Relaxed structures from a DFT study of one K atom on free-standing pristine monolayer 1T-SnS2

They can include metastable forms and reference structures, such as a clean host or a free molecule. Learned potentials proposed many of the starting structures, and made any amorphous part.

A slab (KS32Sn16, net moment 1 μB), relaxed in r2SCAN+rVV10:
49
Lattice="14.6204 0 0 -7.3102 12.6617 0 0 0 17" pbc="T T F"
S 0.887 2.645 5.906
S 8.204 2.647 5.896
S 4.598 2.656 5.892
S 11.884 2.655 5.897
S -0.919 5.782 5.915
S 2.739 5.804 5.912
S 6.393 5.768 5.89
S 10.05 5.792 5.897
S -2.768 8.982 5.91
S 0.929 8.981 5.913
S 4.546 8.984 5.903
S 8.246 8.963 5.871
S -4.555 12.118 5.871
S -0.905 12.142 5.896
S 2.726 12.12 5.894
S 6.378 12.146 5.877
Sn 2.762 1.599 7.34
Sn 13.684 1.6 7.346
Sn 6.392 7.888 7.338
Sn 10.051 7.888 7.347
Sn -6.397 11.079 7.26
Sn -2.719 11.091 7.348
Sn 4.542 11.089 7.343
Sn 6.403 1.589 7.365
Sn 10.041 1.588 7.369
Sn 4.566 4.75 7.371
Sn 8.222 4.738 7.363
Sn 11.877 4.749 7.376
Sn 0.913 4.752 7.378
Sn -0.913 7.913 7.381
Sn 2.736 7.912 7.376
Sn 0.912 11.079 7.373
S 0.895 0.5 8.802
S 4.583 0.515 8.83
S 8.202 0.517 8.841
S 11.908 0.512 8.832
S -0.916 3.683 8.842
S 2.744 3.708 8.84
S 6.394 3.694 8.836
S 10.05 3.717 8.842
S -2.773 6.853 8.844
S 4.556 6.852 8.837
S 8.244 6.856 8.829
S -4.589 10.034 8.806
S 2.748 10.029 8.838
S -0.922 10.054 8.844
S 6.413 10.054 8.8
S 0.933 6.851 8.853
K 8.204 11.088 11.129

A slab (KS32Sn16, net moment 1 μB), relaxed in r2SCAN+rVV10:
49
Lattice="14.6204 0 0 -7.3102 12.6617 0 0 0 17" pbc="T T F"
S 0.937 2.675 5.879
S 4.634 2.678 5.866
S 8.229 2.678 5.865
S 11.927 2.676 5.879
S -0.879 5.803 5.904
S 2.775 5.827 5.892
S 6.432 5.791 5.866
S 10.088 5.827 5.891
S -2.726 9.003 5.904
S 0.969 9.003 5.904
S 4.585 8.994 5.879
S 8.278 8.994 5.879
S -4.527 12.139 5.879
S 2.77 12.139 5.879
S -0.879 12.155 5.891
S 6.432 12.157 5.878
Sn -0.878 1.622 7.31
Sn 2.807 1.623 7.322
Sn 6.432 1.607 7.345
Sn 10.056 1.623 7.321
Sn 4.605 4.77 7.345
Sn 8.258 4.77 7.345
Sn 6.432 7.901 7.321
Sn -6.346 11.093 7.31
Sn 4.59 11.093 7.31
Sn -2.71 4.776 7.361
Sn 0.953 4.776 7.361
Sn -4.531 7.93 7.361
Sn -0.879 7.936 7.374
Sn 2.774 7.93 7.361
Sn -2.699 11.103 7.361
Sn 0.942 11.102 7.361
S 0.927 0.537 8.802
S 4.621 0.547 8.819
S 8.243 0.546 8.819
S 11.937 0.537 8.802
S -0.879 3.696 8.82
S 2.782 3.732 8.819
S 6.432 3.716 8.812
S 10.082 3.732 8.819
S -2.73 6.867 8.84
S 0.972 6.867 8.84
S 4.593 6.869 8.819
S 8.271 6.868 8.819
S -4.551 10.056 8.82
S -0.879 10.073 8.84
S 2.794 10.056 8.82
S 6.432 10.073 8.802
K 6.431 12.157 11.135
